Relaxed point defects in Y2Si2O7 (P-1)

Each is one defect in a periodic cell, named by the atoms that it adds and removes. Nearby atoms may have rearranged, and its site needn't be the most stable one. Unless it was free, the lattice is the bulk crystal's, which may come from another functional.

Ru in place of one Y atom (O56RuSi16Y15, charge -3), loosely relaxed in r2SCAN:
88
Lattice="-6.3989 -6.6304 -0.0028 -6.8168 6.6374 0.0143 0.2058 0.9297 -11.9933" pbc="T T T"
O -1.47 0.316 -11.976
O -6.328 -1.346 -11.025
O -6.553 5.286 -11.028
O -8.179 -3.783 -10.767
Y -5.869 -3.655 -10.669
Y -4.171 -0.3 -10.714
Y -10.848 -0.238 -10.743
O -8.34 2.876 -10.728
Si -0.817 -0.177 -10.587
Si -7.385 -0.148 -10.607
Y -6.063 3.001 -10.609
O -3.904 -2.532 -10.49
O -4.121 4.122 -10.479
O -6.219 -5.785 -9.818
O -6.386 0.866 -9.809
Si -9.665 3.054 -9.841
Si -3.069 3.069 -9.833
O -2.053 -0.684 -9.698
O -8.671 -0.577 -9.744
O -10.536 1.708 -9.557
O -3.939 1.728 -9.479
O -5.847 -3.18 -8.311
O -11.19 -0.773 -8.296
O -4.555 -0.765 -8.269
O -6.012 3.433 -8.26
O -9.039 -3.022 -8.246
O -9.266 3.55 -8.235
Y -5.707 1.245 -7.677
Y -12.344 1.266 -7.651
O -1.438 1.283 -7.659
Y -9.008 -0.6 -7.568
Si -5.489 -1.864 -7.461
Y -2.331 -0.755 -7.545
O -7.913 1.341 -7.51
Si -5.683 4.776 -7.44
Si -9.047 2.392 -7.052
Si -2.392 2.431 -7.094
O -6.74 -0.953 -6.934
O -6.962 5.648 -6.941
O -10.302 1.439 -6.795
O -3.75 1.61 -6.682
O -4.544 -2.308 -6.178
O -4.759 4.422 -6.11
O -8.506 3.22 -5.762
O -8.335 -3.499 -5.704
O -6.235 -4.863 -5.6
O -9.169 -0.769 -5.337
O -2.587 -0.826 -5.311
O -6.198 2.009 -5.228
Si -3.992 -1.509 -4.845
Si -10.577 -1.347 -4.819
O -4.969 -0.26 -4.576
Si -7.098 -3.959 -4.462
Y -3.997 1.843 -4.461
Si -7.472 2.792 -4.538
O -11.641 -0.241 -4.385
Y -7.235 -0.317 -4.319
Y -0.639 -0.289 -4.25
Ru -4.885 -4.811 -3.926
O -6.974 -2.467 -3.766
O -1.804 1.645 -3.69
O -7.099 4.133 -3.712
O -4.026 4.083 -3.663
O -3.956 -2.62 -3.617
O -8.142 1.644 -3.619
O -8.964 -0.815 -2.505
O -2.552 -0.769 -2.526
O -4.299 1.595 -2.316
O -6.437 -0.018 -2.197
Si -9.874 -2.101 -2.105
Si -3.328 -2.135 -2.1
O -10.727 1.517 -2.093
O -6.868 6.584 -2.077
O -8.85 -3.192 -1.499
Si -12.216 1.128 -1.548
O -9.016 3.488 -1.514
Y -6.86 -2.125 -1.422
Si -5.516 1.064 -1.421
Y -8.695 1.212 -1.433
Y -7.059 4.508 -1.36
Y -2.166 1.174 -1.33
O -4.553 -1.964 -1.064
O -11.135 -1.888 -1.13
O -6.486 -4.363 -0.983
O -6.586 2.239 -0.965
O -8.103 -0.534 -0.042
O -11.782 0.553 -0.026
O -4.914 0.582 -0.003

Ru in place of one Y atom (O56RuSi16Y15, charge -2, atomic moments summing to 1 μB), loosely relaxed in r2SCAN:
88
Lattice="-6.3989 -6.6304 -0.0028 -6.8168 6.6374 0.0143 0.2058 0.9297 -11.9933" pbc="T T T"
O -11.529 1.472 -11.915
O -6.34 -1.358 -11.034
O -6.557 5.277 -11.013
O -8.208 -3.796 -10.797
Y -10.847 -0.279 -10.668
Y -4.191 -0.309 -10.7
O -8.38 2.847 -10.723
Y -5.919 -3.641 -10.61
Si -7.396 -0.153 -10.621
Si -0.808 -0.172 -10.586
Y -6.108 3 -10.613
O -3.938 -2.562 -10.469
O -4.149 4.098 -10.492
Si -3.097 3.046 -9.856
O -6.226 -5.79 -9.778
O -8.674 -0.597 -9.754
O -6.398 0.853 -9.813
Si -9.691 3.03 -9.816
O -2.069 -0.664 -9.724
O -10.536 1.682 -9.46
O -3.941 1.702 -9.472
O -5.866 -3.18 -8.292
O -9.05 -3.035 -8.28
O -11.177 -0.78 -8.271
O -4.56 -0.766 -8.285
O -6.038 3.436 -8.261
O -9.269 3.559 -8.225
Y -5.734 1.242 -7.692
Y -2.323 -0.773 -7.561
Y -8.99 -0.62 -7.572
Y -12.334 1.256 -7.635
O -1.432 1.283 -7.613
Si -5.484 -1.857 -7.461
O -7.955 1.337 -7.497
Si -5.683 4.765 -7.427
Si -2.447 2.415 -7.135
Si -9.068 2.407 -7.029
O -6.735 -0.948 -6.932
O -6.942 5.664 -6.911
O -10.347 1.502 -6.698
O -3.785 1.596 -6.689
O -4.518 -2.287 -6.192
O -4.738 4.367 -6.121
O -8.411 -3.463 -5.753
O -8.489 3.25 -5.763
O -6.209 -4.735 -5.515
O -9.144 -0.793 -5.351
O -2.571 -0.782 -5.32
O -6.226 1.976 -5.19
Si -3.963 -1.493 -4.861
Si -10.554 -1.376 -4.848
Si -7.24 -3.873 -4.577
O -4.963 -0.27 -4.564
O -11.626 -0.251 -4.489
Y -4.046 1.824 -4.464
Si -7.488 2.804 -4.526
Y -7.233 -0.284 -4.319
Y -0.615 -0.288 -4.271
Ru -11.41 1.819 -4.082
O -6.924 -2.491 -3.801
O -3.885 -2.613 -3.65
O -1.761 1.679 -3.71
O -7.096 4.145 -3.706
O -4.017 4.077 -3.667
O -8.186 1.664 -3.614
O -8.968 -0.803 -2.524
O -2.495 -0.76 -2.518
O -4.296 1.588 -2.307
O -6.445 -0.013 -2.206
Si -9.868 -2.091 -2.107
Si -3.305 -2.121 -2.118
O -10.841 1.486 -2.128
O -6.775 6.61 -2.119
O -8.829 -3.182 -1.515
O -9.024 3.478 -1.519
Y -6.842 -2.121 -1.419
Si -12.197 1.057 -1.385
Si -5.525 1.063 -1.416
Y -8.73 1.213 -1.433
Y -7.06 4.509 -1.359
Y -2.172 1.191 -1.309
O -11.127 -1.873 -1.127
O -4.546 -1.944 -1.1
O -6.453 -4.39 -0.975
O -6.602 2.239 -0.971
O -8.094 -0.533 -0.058
O -1.585 -0.585 -0.009
O -4.933 0.575 0.005

Ru in place of one Y atom (O56RuSi16Y15, atomic moments summing to 1 μB), loosely relaxed in r2SCAN:
88
Lattice="-6.3989 -6.6304 -0.0028 -6.8168 6.6374 0.0143 0.2058 0.9297 -11.9933" pbc="T T T"
O -4.898 1.436 -11.963
O -6.337 -1.341 -11.024
O -6.551 5.282 -11.002
O -8.447 2.797 -10.806
O -1.847 2.794 -10.837
Y -10.827 -0.303 -10.696
Y -4.2 -0.326 -10.682
Y -5.94 -3.625 -10.631
Si -7.418 -0.153 -10.623
Si -0.793 -0.158 -10.595
Y -6.161 3.005 -10.605
O -3.96 -2.588 -10.473
O -4.179 4.075 -10.468
Si -3.123 3.001 -9.879
O -6.194 -5.772 -9.799
O -8.697 -0.661 -9.793
O -6.498 0.872 -9.757
Si -9.723 2.981 -9.848
O -2.061 -0.637 -9.737
O -3.985 1.676 -9.479
O -10.55 1.64 -9.408
O -5.842 -3.199 -8.268
O -9.001 -3.133 -8.31
O -4.523 -0.759 -8.342
O -9.248 3.506 -8.282
O -11.096 -0.788 -8.157
O -6.066 3.449 -8.22
Y -5.739 1.232 -7.712
Y -8.83 -0.87 -7.627
Y -2.271 -0.895 -7.563
Y -12.3 1.232 -7.642
Si -5.412 -1.853 -7.495
O -1.384 1.197 -7.51
O -8.066 1.226 -7.411
Si -5.655 4.755 -7.366
Si -2.411 2.353 -7.123
Si -9.06 2.422 -7.033
O -6.644 -0.939 -6.932
O -6.881 5.708 -6.845
O -3.8 1.667 -6.635
O -10.439 1.795 -6.415
O -4.394 -2.227 -6.251
O -4.796 4.29 -6.029
O -8.214 -3.433 -5.853
O -8.366 3.383 -5.906
O -9.109 -0.893 -5.412
O -2.56 -0.673 -5.329
O -6.022 -4.728 -5.041
O -6.355 1.871 -4.965
Si -3.911 -1.458 -4.888
Si -10.508 -1.427 -4.837
Si -7.298 -3.82 -4.528
O -4.976 -0.335 -4.483
O -11.453 -0.159 -4.526
Si -7.617 2.835 -4.539
Y -4.13 1.771 -4.392
Y -7.275 -0.269 -4.323
Y -0.602 -0.29 -4.32
Ru -10.811 1.803 -4.347
O -3.711 -2.68 -3.773
O -8.653 1.738 -3.844
O -6.921 -2.482 -3.726
O -1.828 1.711 -3.723
O -7.172 4.135 -3.689
O -4.026 4.056 -3.635
O -2.475 -0.773 -2.541
O -9.08 -0.739 -2.526
O -10.971 1.636 -2.361
Si -3.289 -2.135 -2.163
O -6.597 0.098 -2.238
O -4.326 1.566 -2.227
O -6.729 6.655 -2.215
Si -9.9 -2.077 -2.08
O -8.836 -3.146 -1.498
O -9.051 3.462 -1.501
Y -6.855 -2.073 -1.401
Si -12.194 1.099 -1.437
Si -5.611 1.079 -1.39
Y -7.076 4.533 -1.365
Y -8.827 1.221 -1.323
Y -2.194 1.218 -1.317
O -4.585 -1.942 -1.232
O -11.164 -1.884 -1.1
O -6.468 -4.388 -0.996
O -6.671 2.271 -0.959
O -8.129 -0.546 -0.061
O -1.508 -0.555 -0.041
O -11.543 0.629 -0.031

Ru in place of one Y atom (O56RuSi16Y15, charge +2, atomic moments summing to 2.8 μB), loosely relaxed in r2SCAN:
88
Lattice="-6.3989 -6.6304 -0.0028 -6.8168 6.6374 0.0143 0.2058 0.9297 -11.9933" pbc="T T T"
O -4.958 1.434 -11.898
O -1.857 0.568 -11.829
O -6.527 5.628 -11.199
O -6.235 -1.377 -10.877
Y -10.677 -0.389 -10.836
Y -3.951 -0.229 -10.791
O -8.54 2.865 -10.843
Si -0.829 0.072 -10.69
O -8.051 -3.455 -10.598
Y -6.243 3.023 -10.602
Ru -6.152 -3.31 -10.481
O -4.231 -2.868 -10.497
Si -7.365 -0.152 -10.532
O -4.187 4.001 -10.503
O -6.241 -5.316 -10.094
Si -9.813 2.838 -9.861
O -8.626 -0.748 -9.753
Si -3.09 3.086 -9.765
O -1.824 -0.665 -9.666
O -6.482 0.929 -9.72
O -3.682 1.615 -9.515
O -10.423 1.421 -9.387
O -5.945 -3.132 -8.454
O -4.527 -0.774 -8.356
O -11.246 -0.809 -8.307
O -6.106 3.414 -8.26
O -9.381 3.518 -8.342
O -9.117 -3.025 -8.207
Y -12.334 1.198 -7.814
Y -2.311 -0.767 -7.583
Y -9.014 -0.694 -7.596
Y -5.795 1.233 -7.617
O -1.361 1.318 -7.564
Si -5.484 -1.822 -7.545
O -8.05 1.295 -7.472
Si -5.727 4.741 -7.423
Si -9.127 2.422 -7.129
Si -2.436 2.409 -7.094
O -6.746 -0.949 -7.016
O -6.94 5.692 -6.87
O -10.472 1.632 -6.655
O -3.772 1.602 -6.645
O -4.565 -2.323 -6.249
O -4.78 4.308 -6.13
O -8.574 3.291 -5.853
O -8.3 -3.393 -5.791
O -9.262 -0.726 -5.346
O -2.638 -0.714 -5.35
O -6.346 1.885 -5.162
O -6.119 -4.774 -5.085
Si -4.009 -1.478 -4.929
Si -10.599 -1.492 -4.836
O -5.062 -0.328 -4.574
Si -7.59 2.794 -4.601
Si -7.334 -3.841 -4.528
O -11.629 -0.363 -4.355
Y -10.762 1.726 -4.389
Y -4.143 1.714 -4.411
Y -7.327 -0.303 -4.283
Y -0.678 -0.31 -4.286
O -8.499 1.705 -3.767
O -7.127 4.103 -3.777
O -3.793 -2.586 -3.726
O -6.927 -2.524 -3.691
O -1.854 1.679 -3.707
O -3.938 3.969 -3.685
O -2.346 -0.805 -2.551
O -9.071 -0.757 -2.495
O -11.137 1.82 -2.273
Si -3.249 -2.118 -2.16
O -6.518 0.026 -2.234
O -4.308 1.515 -2.208
Si -9.824 -2.155 -2.124
O -6.777 6.734 -1.93
O -8.708 -3.18 -1.511
O -9.018 3.461 -1.515
Y -6.978 4.428 -1.499
Y -6.767 -2.039 -1.394
Si -5.603 1.048 -1.36
Y -2.161 1.187 -1.42
O -4.5 -1.882 -1.158
Si -12.061 1.062 -1.212
Y -8.947 1.205 -1.217
O -4.718 4.561 -1.171
O -6.682 2.233 -0.944
O -6.33 -4.517 -0.439
O -10.993 0.468 -0.172
O -8.018 -0.612 -0.009

Ru in place of one Y atom (O56RuSi16Y15, charge +3), loosely relaxed in HSE06:
88
Lattice="-6.3989 -6.6304 -0.0028 -6.8168 6.6374 0.0143 0.2058 0.9297 -11.9933" pbc="T T T"
O -6.325 -1.371 -11.013
O -6.601 5.22 -11.01
Y -4.182 -0.361 -10.751
Y -10.833 -0.347 -10.759
O -8.458 2.714 -10.832
O -1.908 2.798 -10.795
Si -0.791 -0.161 -10.675
Y -6.137 2.949 -10.719
Y -6.005 -3.559 -10.625
Si -7.402 -0.177 -10.631
O -3.956 -2.616 -10.484
O -4.254 4.082 -10.35
O -12.939 0.852 -9.92
O -8.715 -0.64 -9.83
O -2.085 -0.515 -9.803
O -6.45 0.853 -9.809
Si -9.711 2.976 -9.85
Si -3.153 3.028 -9.804
O -4.034 1.703 -9.413
O -10.517 1.648 -9.337
O -9.029 3.663 -8.416
O -5.86 -3.235 -8.341
O -9.033 -3.05 -8.259
O -4.482 -0.842 -8.341
O -11.152 -0.817 -8.069
O -6.41 3.47 -7.888
Y -5.578 1.057 -7.795
Y -12.321 1.246 -7.812
Y -8.819 -0.712 -7.673
Y -2.316 -0.662 -7.629
O -1.34 1.322 -7.609
Si -5.446 -1.916 -7.533
O -7.879 1.339 -7.511
Si -7.977 2.912 -7.438
Si -5.729 4.857 -7.181
O -6.665 -0.941 -7.078
Si -2.368 2.437 -7.098
O -6.943 5.84 -6.77
O -3.726 1.657 -6.636
O -4.554 -2.34 -6.237
O -10.619 1.883 -5.991
O -8.261 3.435 -5.949
O -4.89 4.33 -5.891
O -8.155 -3.433 -5.803
O -9.121 -0.865 -5.451
O -2.622 -0.762 -5.404
Si -3.988 -1.501 -4.956
O -6.031 -4.781 -4.842
Si -10.462 -1.404 -4.763
O -6.451 1.824 -4.821
O -5.017 -0.342 -4.564
Si -7.693 2.831 -4.528
Si -7.33 -3.843 -4.437
O -11.382 -0.088 -4.447
Y -4.201 1.782 -4.388
Y -7.279 -0.311 -4.288
Y -0.747 -0.334 -4.266
Ru -10.841 1.812 -4.345
O -8.857 1.743 -3.974
O -3.767 -2.712 -3.813
O -6.967 -2.493 -3.659
O -1.898 1.682 -3.697
O -7.275 4.105 -3.65
O -4.021 4.069 -3.591
O -2.501 -0.806 -2.572
O -11.282 1.744 -2.612
O -9.24 -0.663 -2.47
O -4.381 1.575 -2.259
Si -3.306 -2.162 -2.186
O -6.576 -0.003 -2.245
O -6.641 6.52 -2.233
Si -9.935 -2.072 -2.024
O -9.114 3.367 -1.572
O -8.843 -3.128 -1.471
Y -6.842 -2.121 -1.394
Si -12.255 1.022 -1.432
Si -5.631 1.019 -1.422
Y -7.099 4.436 -1.379
O -4.58 -1.988 -1.223
Y -2.343 1.237 -1.247
Y -8.927 1.159 -1.104
O -4.798 4.65 -1.017
O -6.517 -4.512 -0.938
O -6.72 2.171 -0.946
O -11.225 0.675 -0.247
O -8.063 -0.596 -0.084
O -1.464 -0.565 -0.128
O -5.009 0.513 -0.012

Ru in place of one Y atom (O56RuSi16Y15, charge +2, atomic moments summing to 2.8 μB), loosely relaxed in HSE06:
88
Lattice="-6.3989 -6.6304 -0.0028 -6.8168 6.6374 0.0143 0.2058 0.9297 -11.9933" pbc="T T T"
O -4.862 1.415 -11.959
O -6.328 -1.352 -11.003
O -6.559 5.257 -11.01
O -8.478 2.766 -10.804
O -1.888 2.77 -10.847
Y -10.81 -0.351 -10.725
Si -0.794 -0.165 -10.656
Y -5.973 -3.58 -10.627
Y -4.203 -0.324 -10.644
Si -7.409 -0.168 -10.598
Y -6.15 2.998 -10.572
O -3.975 -2.595 -10.495
O -4.188 4.065 -10.431
O -6.184 -5.758 -9.902
Si -9.761 2.969 -9.856
O -8.701 -0.665 -9.792
O -2.058 -0.611 -9.776
Si -3.134 2.991 -9.846
O -6.491 0.865 -9.748
O -10.59 1.629 -9.433
O -4.007 1.677 -9.438
O -5.84 -3.198 -8.315
O -8.98 -3.141 -8.298
O -4.482 -0.764 -8.331
O -9.286 3.492 -8.301
O -6.054 3.461 -8.173
O -11.08 -0.775 -8.136
Y -12.3 1.214 -7.777
Y -5.703 1.231 -7.726
Y -8.798 -0.882 -7.636
Y -2.218 -0.894 -7.608
Si -5.418 -1.854 -7.533
O -1.369 1.198 -7.513
O -8.088 1.225 -7.409
Si -5.647 4.78 -7.342
Si -9.053 2.435 -7.058
Si -2.379 2.362 -7.098
O -6.636 -0.915 -7
O -6.866 5.754 -6.846
O -3.783 1.739 -6.573
O -4.476 -2.268 -6.256
O -10.443 1.851 -6.349
O -8.342 3.43 -5.975
O -4.825 4.361 -5.967
O -8.084 -3.429 -5.869
O -9.066 -0.893 -5.405
O -2.591 -0.717 -5.386
O -5.905 -4.631 -4.859
Si -3.957 -1.46 -4.947
O -6.452 1.843 -4.861
Si -10.456 -1.398 -4.815
Si -7.685 2.863 -4.59
Si -7.301 -3.788 -4.473
O -4.988 -0.321 -4.516
O -11.342 -0.029 -4.539
Ru -10.833 1.825 -4.366
Y -4.196 1.795 -4.353
Y -7.25 -0.302 -4.292
Y -0.736 -0.343 -4.264
O -8.898 1.798 -4.039
O -3.769 -2.711 -3.836
O -6.961 -2.454 -3.669
O -1.829 1.7 -3.75
O -7.26 4.119 -3.691
O -4.045 4.11 -3.606
O -2.496 -0.792 -2.604
O -9.206 -0.64 -2.465
O -11.101 1.728 -2.528
O -6.624 6.549 -2.256
Si -3.295 -2.152 -2.196
O -6.586 0.05 -2.232
O -4.367 1.583 -2.204
Si -9.919 -2.043 -2.04
O -9.073 3.403 -1.588
O -8.825 -3.114 -1.514
Si -12.201 1.053 -1.468
Y -6.832 -2.081 -1.367
Si -5.641 1.049 -1.365
Y -7.067 4.452 -1.36
O -4.585 -1.979 -1.271
Y -2.291 1.249 -1.232
Y -8.951 1.197 -1.074
O -6.486 -4.487 -0.973
O -4.78 4.672 -1.038
O -6.719 2.208 -0.899
O -11.27 0.67 -0.207
O -1.488 -0.586 -0.114
O -8.101 -0.579 -0.044

Ru in place of one Y atom (O56RuSi16Y15, charge +1, atomic moments summing to 1.9 μB), loosely relaxed in HSE06:
88
Lattice="-6.3989 -6.6304 -0.0028 -6.8168 6.6374 0.0143 0.2058 0.9297 -11.9933" pbc="T T T"
O -4.894 1.422 -11.952
O -6.332 -1.348 -11.009
O -6.555 5.267 -11.006
O -8.472 2.777 -10.81
O -1.867 2.782 -10.84
Y -10.811 -0.336 -10.73
Y -5.954 -3.595 -10.636
Y -4.209 -0.321 -10.65
Si -7.412 -0.161 -10.604
Si -0.792 -0.162 -10.635
Y -6.155 3 -10.584
O -3.97 -2.59 -10.481
O -4.185 4.069 -10.442
O -6.181 -5.762 -9.87
Si -9.75 2.969 -9.855
Si -3.128 2.995 -9.859
O -8.7 -0.66 -9.788
O -2.057 -0.617 -9.761
O -6.498 0.869 -9.742
O -4 1.68 -9.453
O -10.583 1.631 -9.43
O -5.833 -3.205 -8.296
O -8.991 -3.143 -8.3
O -4.492 -0.764 -8.328
O -9.277 3.485 -8.291
O -6.056 3.454 -8.196
O -11.08 -0.78 -8.14
Y -12.303 1.214 -7.734
Y -5.72 1.232 -7.716
Y -8.805 -0.884 -7.627
Y -2.232 -0.896 -7.591
Si -5.414 -1.857 -7.519
O -1.375 1.195 -7.514
O -8.09 1.22 -7.401
Si -5.647 4.767 -7.355
Si -2.393 2.353 -7.104
O -6.64 -0.925 -6.99
Si -9.062 2.426 -7.037
O -6.872 5.735 -6.869
O -3.792 1.714 -6.592
O -10.451 1.838 -6.351
O -4.449 -2.245 -6.249
O -4.819 4.334 -5.991
O -8.128 -3.438 -5.865
O -8.356 3.411 -5.946
O -9.09 -0.895 -5.41
O -2.578 -0.693 -5.366
O -5.979 -4.726 -4.901
Si -3.94 -1.449 -4.919
O -6.406 1.866 -4.907
Si -10.487 -1.4 -4.824
Si -7.672 2.842 -4.56
Si -7.3 -3.807 -4.489
O -4.993 -0.322 -4.505
O -11.41 -0.086 -4.543
Ru -10.838 1.817 -4.369
Y -4.182 1.784 -4.363
Y -7.289 -0.263 -4.294
Y -0.67 -0.31 -4.293
O -8.78 1.734 -3.979
O -3.733 -2.682 -3.81
O -6.954 -2.463 -3.694
O -1.85 1.712 -3.734
O -7.232 4.126 -3.693
O -4.04 4.092 -3.621
O -2.48 -0.778 -2.564
O -9.181 -0.668 -2.479
O -11.081 1.708 -2.519
Si -3.295 -2.14 -2.191
O -6.602 0.072 -2.232
O -4.362 1.572 -2.207
O -6.666 6.589 -2.243
Si -9.918 -2.058 -2.057
O -9.076 3.426 -1.55
O -8.828 -3.122 -1.514
Si -12.198 1.077 -1.474
Y -6.841 -2.074 -1.385
Si -5.64 1.06 -1.368
Y -7.08 4.483 -1.368
O -4.59 -1.959 -1.265
Y -2.253 1.235 -1.279
Y -8.913 1.202 -1.162
O -4.783 4.69 -1.063
O -6.479 -4.449 -0.985
O -6.715 2.23 -0.919
O -11.335 0.671 -0.171
O -1.486 -0.568 -0.086
O -8.11 -0.567 -0.047

Ru in place of one Y atom (O56RuSi16Y15, atomic moments summing to 1 μB), loosely relaxed in HSE06:
88
Lattice="-6.3989 -6.6304 -0.0028 -6.8168 6.6374 0.0143 0.2058 0.9297 -11.9933" pbc="T T T"
O -4.904 1.435 -11.952
O -6.333 -1.334 -11.026
O -6.547 5.288 -11.007
O -8.455 2.803 -10.804
O -1.851 2.8 -10.827
Y -10.825 -0.306 -10.699
Y -4.205 -0.326 -10.67
Y -5.945 -3.622 -10.637
Si -0.791 -0.153 -10.606
Si -7.414 -0.146 -10.626
Y -6.166 3.008 -10.605
O -3.969 -2.59 -10.466
O -4.185 4.073 -10.452
Si -3.126 3.001 -9.868
O -6.199 -5.769 -9.801
O -8.693 -0.651 -9.794
O -6.499 0.878 -9.755
Si -9.73 2.979 -9.846
O -2.058 -0.632 -9.746
O -3.983 1.675 -9.466
O -10.554 1.637 -9.413
O -5.831 -3.203 -8.275
O -9.005 -3.135 -8.297
O -4.51 -0.759 -8.335
O -9.255 3.495 -8.276
O -11.087 -0.781 -8.157
O -6.053 3.451 -8.22
Y -12.3 1.232 -7.661
Y -5.733 1.234 -7.721
Y -8.82 -0.859 -7.629
Y -2.251 -0.889 -7.576
Si -5.408 -1.854 -7.505
O -1.386 1.2 -7.498
O -8.066 1.227 -7.411
Si -5.646 4.761 -7.373
Si -2.415 2.353 -7.109
O -6.641 -0.936 -6.962
Si -9.068 2.413 -7.028
O -6.877 5.713 -6.871
O -3.807 1.68 -6.616
O -10.446 1.792 -6.404
O -4.405 -2.225 -6.254
O -4.794 4.312 -6.03
O -8.365 3.366 -5.903
O -8.199 -3.444 -5.844
O -9.098 -0.885 -5.418
O -2.55 -0.691 -5.343
O -6.01 -4.736 -4.995
Si -3.909 -1.459 -4.896
O -6.366 1.864 -4.932
Si -10.497 -1.413 -4.842
Si -7.294 -3.827 -4.513
O -4.974 -0.335 -4.495
O -11.438 -0.145 -4.523
Si -7.633 2.825 -4.53
Y -4.149 1.763 -4.377
Y -7.278 -0.276 -4.308
Y -0.605 -0.294 -4.311
Ru -10.818 1.809 -4.341
O -8.676 1.724 -3.855
O -3.718 -2.676 -3.778
O -6.933 -2.483 -3.717
O -1.837 1.704 -3.726
O -7.188 4.131 -3.691
O -4.016 4.065 -3.647
O -2.474 -0.773 -2.546
O -9.08 -0.733 -2.525
O -10.986 1.63 -2.373
Si -3.287 -2.134 -2.172
O -6.586 0.091 -2.239
O -4.329 1.559 -2.217
O -6.729 6.648 -2.222
Si -9.895 -2.074 -2.088
O -8.827 -3.141 -1.512
O -9.046 3.462 -1.518
Y -6.848 -2.073 -1.397
Si -12.199 1.092 -1.439
Si -5.613 1.073 -1.379
Y -7.073 4.529 -1.366
Y -8.832 1.222 -1.328
Y -2.193 1.221 -1.321
O -4.58 -1.943 -1.24
O -4.761 4.738 -1.108
O -6.473 -4.396 -0.996
O -6.677 2.263 -0.954
O -8.117 -0.539 -0.064
O -1.498 -0.551 -0.05
O -11.555 0.621 -0.033

Ru in place of one Y atom (O56RuSi16Y15, charge -1), relaxed in HSE06:
88
Lattice="-6.3989 -6.6304 -0.0028 -6.8168 6.6374 0.0143 0.2058 0.9297 -11.9933" pbc="T T T"
O -4.901 1.447 -11.954
O -11.485 1.5 -11.944
O -6.337 -1.329 -11.032
O -6.555 5.294 -11
O -8.447 2.819 -10.8
O -1.851 2.815 -10.808
Y -10.851 -0.292 -10.667
Y -4.205 -0.33 -10.687
Y -5.957 -3.64 -10.616
Si -7.419 -0.14 -10.642
Si -0.796 -0.148 -10.582
Y -6.174 3.01 -10.624
O -3.975 -2.595 -10.465
O -4.193 4.077 -10.46
Si -3.135 3.01 -9.866
O -8.694 -0.642 -9.801
O -6.502 0.883 -9.77
Si -9.722 2.988 -9.843
O -6.216 -5.78 -9.747
O -2.071 -0.638 -9.738
O -3.985 1.678 -9.472
O -10.533 1.64 -9.415
O -4.532 -0.755 -8.352
O -5.839 -3.2 -8.262
O -9.028 -3.121 -8.292
O -9.234 3.512 -8.279
O -11.099 -0.786 -8.172
O -6.058 3.447 -8.246
Y -5.745 1.237 -7.73
Y -2.271 -0.881 -7.563
Y -8.846 -0.815 -7.627
Y -12.312 1.244 -7.591
Si -5.413 -1.849 -7.5
O -1.413 1.207 -7.503
O -8.043 1.244 -7.423
Si -5.654 4.751 -7.39
Si -2.445 2.354 -7.115
O -6.652 -0.94 -6.956
Si -9.072 2.414 -7.032
O -6.89 5.694 -6.887
O -3.828 1.652 -6.636
O -10.447 1.773 -6.493
O -4.374 -2.194 -6.271
O -4.785 4.28 -6.068
O -8.366 3.346 -5.888
O -8.271 -3.456 -5.827
O -9.112 -0.897 -5.425
O -2.541 -0.674 -5.325
O -6.067 -4.758 -5.103
O -6.334 1.872 -4.963
Si -3.898 -1.459 -4.884
Si -10.518 -1.437 -4.863
Si -7.299 -3.843 -4.541
O -4.975 -0.335 -4.506
O -11.491 -0.221 -4.537
Si -7.603 2.819 -4.521
Y -4.125 1.744 -4.389
Y -7.284 -0.278 -4.311
Y -0.566 -0.275 -4.307
Ru -10.813 1.793 -4.319
O -8.58 1.711 -3.792
O -3.712 -2.637 -3.749
O -6.925 -2.499 -3.745
O -1.826 1.704 -3.711
O -4.002 4.04 -3.664
O -7.168 4.136 -3.691
O -9.024 -0.771 -2.55
O -2.462 -0.758 -2.513
Si -3.281 -2.122 -2.16
O -6.557 0.083 -2.245
O -10.933 1.592 -2.239
O -4.31 1.554 -2.226
O -6.747 6.681 -2.203
Si -9.882 -2.084 -2.108
O -8.825 -3.15 -1.509
O -9.027 3.486 -1.504
Y -6.846 -2.079 -1.414
Si -12.194 1.097 -1.396
Si -5.597 1.078 -1.389
Y -8.815 1.234 -1.411
Y -7.07 4.558 -1.365
Y -2.162 1.217 -1.333
O -4.568 -1.93 -1.211
O -11.147 -1.872 -1.137
O -6.471 -4.374 -0.978
O -6.653 2.277 -0.974
O -8.111 -0.526 -0.079
O -1.507 -0.535 -0.02
